Relaxed structures: P63/mmc Ti2InN(0001) on Fm-3m TaN(100)

8 cells of Ti2InN(0001) on 7 of TaN(100), with [11-20] along [011]; the film is strained by +2.3% and +1.2% in the plane and −1.1% along its normal. The learned potential PET-MAD placed the film on the substrate, for up to three pairs of terminations. DFT then relaxed up to 6 Å on each side of the interface, with the rest of the substrate held and the rest of the film rigid, and the same atoms of each slab alone.

The interface (16 In, 58 N, 42 Ta and 32 Ti atoms), relaxed in r2SCAN+rVV10:
148
Lattice="3.1032 0 0 0 21.7221 0 0 0 38.4" pbc="T T F"
N 2.826 3.003 6.577
N 2.826 6.106 6.577
N 2.826 9.209 6.577
N 2.826 12.312 6.577
N 2.826 15.415 6.577
N 2.826 18.518 6.577
N 2.826 21.622 6.577
Ta 1.272 1.448 6.938
Ta 1.272 4.551 6.938
Ta 1.272 7.654 6.938
Ta 1.272 10.757 6.938
Ta 1.272 13.86 6.938
Ta 1.272 16.963 6.938
Ta 1.272 20.067 6.938
Ta 2.865 3.025 8.863
Ta 2.865 6.128 8.863
Ta 2.865 9.231 8.863
Ta 2.865 12.334 8.863
Ta 2.865 15.437 8.863
Ta 2.865 18.54 8.863
Ta 2.865 21.644 8.863
N 1.314 1.476 9.115
N 1.314 4.58 9.115
N 1.314 7.683 9.115
N 1.314 10.786 9.115
N 1.314 13.889 9.115
N 1.314 16.992 9.115
N 1.314 20.095 9.115
N 2.802 3.011 11.118
N 2.802 6.114 11.118
N 2.802 9.217 11.118
N 2.802 12.32 11.118
N 2.802 15.423 11.118
N 2.802 18.526 11.118
N 2.802 21.629 11.118
Ta 1.259 1.462 11.329
Ta 1.259 4.565 11.329
Ta 1.259 7.668 11.329
Ta 1.259 10.771 11.329
Ta 1.259 13.874 11.329
Ta 1.259 16.978 11.329
Ta 1.259 20.081 11.329
Ta 3.093 0.061 13.333
Ta 0.003 3.198 13.284
Ta 3.078 6.298 13.319
Ta 3.067 9.407 13.304
Ta 3.057 12.552 13.312
Ta 3.068 15.672 13.326
Ta 3.088 18.728 13.347
N 1.539 1.608 13.578
N 1.53 4.751 13.596
N 1.518 7.837 13.57
N 1.51 10.97 13.579
N 1.504 14.109 13.591
N 1.523 17.188 13.652
N 1.532 20.264 13.658
N 3.038 3.167 15.409
N 3.029 9.349 15.501
N 3.034 12.423 15.55
N 3.053 18.711 15.501
N 3.037 6.237 15.648
N 3.055 0.022 15.662
N 3.049 15.672 15.658
Ta 1.481 1.727 15.771
Ta 1.472 4.592 15.822
Ta 1.468 7.831 15.819
Ta 1.468 10.868 15.778
Ta 1.482 14 15.761
Ta 1.495 17.238 15.988
Ta 1.496 20.177 15.985
Ta 3.038 9.526 17.731
Ta 3.041 12.452 17.805
Ta 3.036 0.522 17.857
Ta 3.038 6.445 17.897
Ta 3.036 15.246 17.862
Ta 3.026 3.355 17.959
N 1.484 4.832 17.977
N 1.498 20.758 18.041
N 1.491 10.976 18.124
N 1.489 16.737 18.069
Ta 1.407 18.763 18.488
N 1.487 13.838 18.801
N 1.489 1.757 18.948
N 1.489 7.015 19.254
Ti 1.489 5.187 20.219
Ti 1.488 10.665 20.195
Ti 1.48 16.229 20.238
Ti 1.483 21.395 20.209
Ti 3.041 7.963 20.276
Ti 3.043 2.346 20.413
Ti 3.038 13.553 20.379
Ti 3.02 18.769 20.686
N 3.039 11.58 21.422
N 3.036 0.601 21.521
N 1.489 3.343 21.492
N 3.04 6.059 21.492
N 1.488 8.879 21.47
N 1.484 14.36 21.55
N 3.032 16.973 21.586
N 1.475 19.709 21.722
Ti 3.041 4.258 22.529
Ti 1.488 7 22.545
Ti 3.04 9.779 22.514
Ti 1.486 12.447 22.511
Ti 1.486 1.522 22.595
Ti 3.034 15.191 22.578
Ti 3.032 20.637 22.646
Ti 1.48 17.85 22.726
In 3.035 2.493 24.955
In 1.484 5.208 24.955
In 3.035 7.923 24.955
In 1.484 10.639 24.955
In 3.035 13.354 24.955
In 1.484 16.069 24.955
In 3.035 18.785 24.955
In 1.484 21.5 24.955
Ti 1.486 1.585 27.297
Ti 3.038 4.3 27.297
Ti 1.486 7.015 27.297
Ti 3.038 9.73 27.297
Ti 1.486 12.446 27.297
Ti 3.038 15.161 27.297
Ti 1.486 17.876 27.297
Ti 3.038 20.591 27.297
N 3.037 0.679 28.368
N 1.486 3.394 28.368
N 3.037 6.11 28.368
N 1.486 8.825 28.368
N 3.037 11.54 28.368
N 1.486 14.256 28.368
N 3.037 16.971 28.368
N 1.486 19.686 28.368
Ti 3.039 2.486 29.449
Ti 1.488 5.202 29.449
Ti 3.039 7.917 29.449
Ti 1.488 10.632 29.449
Ti 3.039 13.348 29.449
Ti 1.488 16.063 29.449
Ti 3.039 18.778 29.449
Ti 1.488 21.493 29.449
In 1.499 1.582 31.892
In 3.051 4.297 31.892
In 1.499 7.012 31.892
In 3.051 9.727 31.892
In 1.499 12.443 31.892
In 3.051 15.158 31.892
In 1.499 17.873 31.892
In 3.051 20.588 31.892

The strained slab of P63/mmc Ti2InN(0001) alone (16 In, 16 N and 32 Ti atoms), relaxed in r2SCAN+rVV10:
64
Lattice="3.1032 0 0 0 21.7221 0 0 0 25.6" pbc="T T F"
Ti 2.899 2.263 7.037
Ti 1.347 4.978 7.037
Ti 2.899 7.693 7.037
Ti 1.347 10.409 7.037
Ti 2.899 13.124 7.037
Ti 1.347 15.839 7.037
Ti 2.899 18.554 7.037
Ti 1.347 21.269 7.037
N 2.898 0.453 8.109
N 1.347 3.168 8.109
N 2.898 5.884 8.109
N 1.347 8.599 8.109
N 2.898 11.314 8.109
N 1.347 14.029 8.109
N 2.898 16.745 8.109
N 1.347 19.46 8.109
Ti 1.347 1.357 9.199
Ti 2.898 4.072 9.199
Ti 1.347 6.788 9.199
Ti 2.898 9.503 9.199
Ti 1.347 12.218 9.199
Ti 2.898 14.933 9.199
Ti 1.347 17.649 9.199
Ti 2.898 20.364 9.199
In 2.897 2.268 11.568
In 1.346 4.983 11.568
In 2.897 7.699 11.568
In 1.346 10.414 11.568
In 2.897 13.129 11.568
In 1.346 15.844 11.568
In 2.897 18.56 11.568
In 1.346 21.275 11.568
Ti 1.348 1.36 13.91
Ti 2.9 4.075 13.91
Ti 1.348 6.79 13.91
Ti 2.9 9.505 13.91
Ti 1.348 12.221 13.91
Ti 2.9 14.936 13.91
Ti 1.348 17.651 13.91
Ti 2.9 20.367 13.91
N 2.899 0.454 14.981
N 1.348 3.17 14.981
N 2.899 5.885 14.981
N 1.348 8.6 14.981
N 2.899 11.315 14.981
N 1.348 14.031 14.981
N 2.899 16.746 14.981
N 1.348 19.461 14.981
Ti 2.901 2.262 16.062
Ti 1.35 4.977 16.062
Ti 2.901 7.692 16.062
Ti 1.35 10.407 16.062
Ti 2.901 13.123 16.062
Ti 1.35 15.838 16.062
Ti 2.901 18.553 16.062
Ti 1.35 21.268 16.062
In 1.361 1.357 18.506
In 2.913 4.072 18.506
In 1.361 6.787 18.506
In 2.913 9.503 18.506
In 1.361 12.218 18.506
In 2.913 14.933 18.506
In 1.361 17.648 18.506
In 2.913 20.364 18.506
